Relaxed structures: P63/mmc BN(0001) on Cmcm DyCl3(010)

12 cells of BN(0001) on 2 of DyCl3(010), with [1-210] along [100]; the film is strained by +0.6% and −2.4% in the plane and −0.2% along its normal. The learned potential PET-MAD placed the film on the substrate, for up to three pairs of terminations. DFT then relaxed up to 6 Å on each side of the interface, with the rest of the substrate held and the rest of the film rigid, and the same atoms of each slab alone.

The interface (72 B, 48 Cl, 16 Dy and 72 N atoms), relaxed in r2SCAN+rVV10:
208
Lattice="7.5538 0 0 0 8.4633 0 0 0 56" pbc="T T F"
Cl 1.888 2.116 7.524
Cl 5.665 2.116 7.524
Cl 0 4.809 8.256
Cl 3.777 4.809 8.256
Cl 0 7.885 8.255
Cl 3.777 7.885 8.255
Dy 0 2.116 9.369
Dy 3.777 2.116 9.369
Dy 1.887 6.348 9.589
Dy 5.664 6.348 9.589
Cl 1.889 0.564 10.679
Cl 5.666 0.564 10.679
Cl 1.889 3.667 10.679
Cl 5.666 3.667 10.679
Cl 0 6.349 11.435
Cl 3.777 6.349 11.435
Cl 0 2.116 13.443
Cl 3.777 2.116 13.443
Cl 1.889 4.795 14.172
Cl 5.665 4.795 14.172
Cl 1.889 7.9 14.172
Cl 5.665 7.9 14.172
Dy 1.889 2.116 15.299
Dy 5.665 2.116 15.299
Dy 0 6.348 15.46
Dy 3.777 6.348 15.46
Cl 0 0.564 16.587
Cl 3.777 0.564 16.587
Cl 0 3.668 16.587
Cl 3.777 3.668 16.587
Cl 1.889 6.348 17.315
Cl 5.665 6.348 17.315
Cl 1.889 2.116 19.342
Cl 5.665 2.116 19.342
Cl 0 4.795 20.071
Cl 3.777 4.795 20.071
Cl 0 7.9 20.071
Cl 3.777 7.9 20.071
Dy 0 2.116 21.198
Dy 3.777 2.116 21.198
Dy 1.889 6.348 21.359
Dy 5.665 6.348 21.359
Cl 1.889 0.564 22.486
Cl 5.665 0.564 22.486
Cl 1.889 3.668 22.486
Cl 5.665 3.668 22.486
Cl 0 6.348 23.215
Cl 3.777 6.348 23.215
Cl 3.775 2.101 25.223
Cl 7.549 2.101 25.222
Cl 1.883 4.766 25.934
Cl 5.661 4.765 25.935
Cl 1.883 7.899 25.934
Cl 5.661 7.899 25.936
Dy 1.885 2.099 27.075
Dy 5.662 2.1 27.081
Dy 3.772 6.332 27.201
Dy 7.549 6.332 27.203
Cl 3.773 0.551 28.384
Cl 7.551 0.552 28.382
Cl 3.773 3.647 28.384
Cl 7.551 3.647 28.382
Cl 1.885 6.333 29.03
Cl 5.657 6.33 29.029
N 1.465 2.102 31.819
N 3.982 2.1 31.83
N 6.501 2.099 31.819
B 1.464 0.68 31.915
B 3.983 0.679 31.913
B 6.502 0.677 31.912
B 0.205 2.8 31.86
B 2.724 2.8 31.864
B 5.242 2.797 31.862
N 0.207 4.217 31.978
N 2.723 4.219 31.969
N 5.242 4.215 31.962
B 3.983 4.913 32.024
B 6.501 4.912 32.041
N 0.207 8.446 31.982
N 2.723 8.449 31.977
N 5.242 8.446 31.972
B 1.465 4.915 32.052
N 3.983 6.333 32.105
N 6.501 6.33 32.145
B 0.206 7.029 32.112
B 2.723 7.031 32.093
B 5.243 7.028 32.083
N 1.465 6.333 32.166
B 1.452 2.053 35.237
B 3.969 2.053 35.236
B 6.488 2.054 35.237
N 0.194 2.749 35.234
N 2.711 2.749 35.233
N 5.228 2.749 35.233
N 1.453 0.633 35.255
N 3.972 0.633 35.255
N 6.489 0.634 35.255
B 0.193 4.17 35.265
B 2.711 4.17 35.263
B 5.23 4.169 35.261
N 1.452 4.865 35.282
N 3.971 4.864 35.279
N 6.488 4.866 35.281
B 1.454 6.285 35.299
B 3.97 6.284 35.298
B 6.489 6.286 35.299
N 0.195 6.981 35.304
N 2.712 6.981 35.303
N 5.229 6.98 35.302
B 0.194 8.401 35.273
B 2.712 8.401 35.273
B 5.231 8.4 35.272
N 0.198 0.013 38.561
N 2.716 0.013 38.561
N 5.234 0.013 38.561
B 1.456 0.708 38.562
B 3.974 0.708 38.562
B 6.492 0.708 38.562
N 1.457 2.128 38.561
N 3.975 2.128 38.561
N 6.492 2.128 38.561
B 0.197 2.824 38.562
B 2.715 2.824 38.562
B 5.233 2.824 38.562
N 0.198 4.244 38.561
N 2.716 4.244 38.561
N 5.234 4.244 38.561
B 1.456 4.94 38.562
B 3.974 4.94 38.562
B 6.492 4.94 38.562
N 1.457 6.36 38.561
N 3.975 6.36 38.561
N 6.492 6.36 38.561
B 0.197 7.056 38.562
B 2.715 7.056 38.562
B 5.233 7.056 38.562
B 0.195 0.012 41.791
B 2.713 0.012 41.791
B 5.231 0.012 41.791
N 1.454 0.707 41.791
N 3.972 0.707 41.791
N 6.489 0.707 41.791
B 1.454 2.127 41.791
B 3.972 2.127 41.791
B 6.49 2.127 41.791
N 0.195 2.823 41.791
N 2.713 2.823 41.791
N 5.231 2.823 41.791
B 0.195 4.243 41.791
B 2.713 4.243 41.791
B 5.231 4.243 41.791
N 1.454 4.939 41.791
N 3.972 4.939 41.791
N 6.489 4.939 41.791
B 1.454 6.359 41.791
B 3.972 6.359 41.791
B 6.49 6.359 41.791
N 0.195 7.055 41.791
N 2.713 7.055 41.791
N 5.231 7.055 41.791
N 0.2 0.011 45.119
N 2.718 0.011 45.119
N 5.236 0.011 45.119
B 1.46 0.707 45.118
B 3.978 0.707 45.118
B 6.495 0.707 45.118
N 1.459 2.127 45.119
N 3.977 2.127 45.119
N 6.495 2.127 45.119
B 0.201 2.823 45.118
B 2.719 2.823 45.118
B 5.237 2.823 45.118
N 0.2 4.243 45.119
N 2.718 4.243 45.119
N 5.236 4.243 45.119
B 1.46 4.939 45.118
B 3.978 4.939 45.118
B 6.495 4.939 45.118
N 1.459 6.359 45.119
N 3.977 6.359 45.119
N 6.495 6.359 45.119
B 0.201 7.054 45.118
B 2.719 7.054 45.118
B 5.237 7.054 45.118
B 0.205 -0.001 48.431
B 2.723 -0.001 48.431
B 5.241 -0.001 48.431
N 1.464 0.695 48.43
N 3.982 0.695 48.43
N 6.5 0.695 48.43
B 1.464 2.115 48.431
B 3.982 2.115 48.431
B 6.5 2.115 48.431
N 0.205 2.811 48.43
N 2.723 2.811 48.43
N 5.241 2.811 48.43
B 0.205 4.231 48.431
B 2.723 4.231 48.431
B 5.241 4.231 48.431
N 1.464 4.927 48.43
N 3.982 4.927 48.43
N 6.5 4.927 48.43
B 1.464 6.347 48.431
B 3.982 6.347 48.431
B 6.5 6.347 48.431
N 0.205 7.042 48.43
N 2.723 7.042 48.43
N 5.241 7.042 48.43

The strained slab of P63/mmc BN(0001) alone (72 B and 72 N atoms), relaxed in r2SCAN+rVV10:
144
Lattice="7.5538 0 0 0 8.4633 0 0 0 30.24" pbc="T T F"
B 1.468 0.664 6.862
B 3.986 0.664 6.862
B 6.504 0.664 6.862
N 1.468 2.084 6.862
N 3.986 2.084 6.862
N 6.504 2.084 6.862
B 0.209 2.78 6.862
B 2.727 2.78 6.862
B 5.245 2.78 6.862
N 0.209 4.2 6.862
N 2.727 4.2 6.862
N 5.245 4.2 6.862
B 1.468 4.895 6.862
B 3.986 4.896 6.862
B 6.504 4.895 6.862
N 1.468 6.316 6.862
N 3.986 6.316 6.862
N 6.503 6.316 6.862
B 0.209 7.011 6.862
B 2.727 7.011 6.862
B 5.245 7.011 6.862
N 0.209 8.432 6.862
N 2.727 8.431 6.862
N 5.245 8.432 6.862
N 1.444 0.63 10.173
N 3.962 0.63 10.173
N 6.479 0.63 10.173
B 1.444 2.051 10.174
B 3.962 2.051 10.174
B 6.48 2.05 10.174
N 0.185 2.746 10.173
N 2.703 2.746 10.173
N 5.221 2.746 10.173
B 0.185 4.166 10.174
B 2.703 4.167 10.174
B 5.221 4.166 10.174
N 1.444 4.862 10.173
N 3.962 4.862 10.173
N 6.479 4.862 10.173
B 1.444 6.282 10.174
B 3.962 6.282 10.174
B 6.48 6.282 10.174
N 0.185 6.978 10.173
N 2.703 6.978 10.173
N 5.221 6.978 10.173
B 0.185 8.398 10.174
B 2.703 8.398 10.174
B 5.221 8.398 10.174
B 1.451 0.646 13.509
B 3.969 0.646 13.509
B 6.487 0.646 13.509
N 1.452 2.066 13.509
N 3.97 2.066 13.509
N 6.488 2.066 13.509
B 0.192 2.762 13.509
B 2.71 2.762 13.509
B 5.228 2.762 13.509
N 0.193 4.182 13.509
N 2.711 4.182 13.509
N 5.229 4.182 13.509
B 1.451 4.878 13.509
B 3.969 4.878 13.509
B 6.487 4.878 13.509
N 1.452 6.298 13.509
N 3.97 6.298 13.509
N 6.488 6.298 13.509
B 0.192 6.993 13.509
B 2.71 6.993 13.509
B 5.228 6.993 13.509
N 0.193 8.414 13.509
N 2.711 8.414 13.509
N 5.229 8.414 13.509
N 1.449 0.645 16.739
N 3.967 0.645 16.739
N 6.485 0.645 16.739
B 1.449 2.065 16.739
B 3.967 2.065 16.739
B 6.485 2.065 16.739
N 0.19 2.761 16.739
N 2.708 2.761 16.739
N 5.226 2.761 16.739
B 0.19 4.181 16.739
B 2.708 4.181 16.739
B 5.226 4.181 16.739
N 1.449 4.877 16.739
N 3.967 4.877 16.739
N 6.485 4.877 16.739
B 1.449 6.297 16.739
B 3.967 6.297 16.739
B 6.485 6.297 16.739
N 0.19 6.992 16.739
N 2.708 6.992 16.739
N 5.226 6.992 16.739
B 0.19 8.413 16.739
B 2.708 8.413 16.739
B 5.226 8.413 16.739
B 1.455 0.645 20.066
B 3.973 0.645 20.066
B 6.491 0.645 20.066
N 1.454 2.065 20.067
N 3.972 2.065 20.067
N 6.49 2.065 20.067
B 0.196 2.76 20.066
B 2.714 2.76 20.066
B 5.232 2.76 20.066
N 0.195 4.181 20.067
N 2.713 4.181 20.067
N 5.231 4.181 20.067
B 1.455 4.876 20.066
B 3.973 4.876 20.066
B 6.491 4.876 20.066
N 1.454 6.296 20.067
N 3.972 6.296 20.067
N 6.49 6.296 20.067
B 0.196 6.992 20.066
B 2.714 6.992 20.066
B 5.232 6.992 20.066
N 0.195 8.412 20.067
N 2.713 8.412 20.067
N 5.231 8.412 20.067
N 1.459 0.633 23.378
N 3.977 0.633 23.378
N 6.495 0.633 23.378
B 1.46 2.053 23.378
B 3.978 2.053 23.378
B 6.495 2.053 23.378
N 0.2 2.748 23.378
N 2.718 2.748 23.378
N 5.236 2.748 23.378
B 0.201 4.169 23.378
B 2.719 4.169 23.378
B 5.237 4.169 23.378
N 1.459 4.864 23.378
N 3.977 4.864 23.378
N 6.495 4.864 23.378
B 1.46 6.285 23.378
B 3.978 6.285 23.378
B 6.495 6.285 23.378
N 0.2 6.98 23.378
N 2.718 6.98 23.378
N 5.236 6.98 23.378
B 0.201 8.4 23.378
B 2.719 8.4 23.378
B 5.237 8.4 23.378
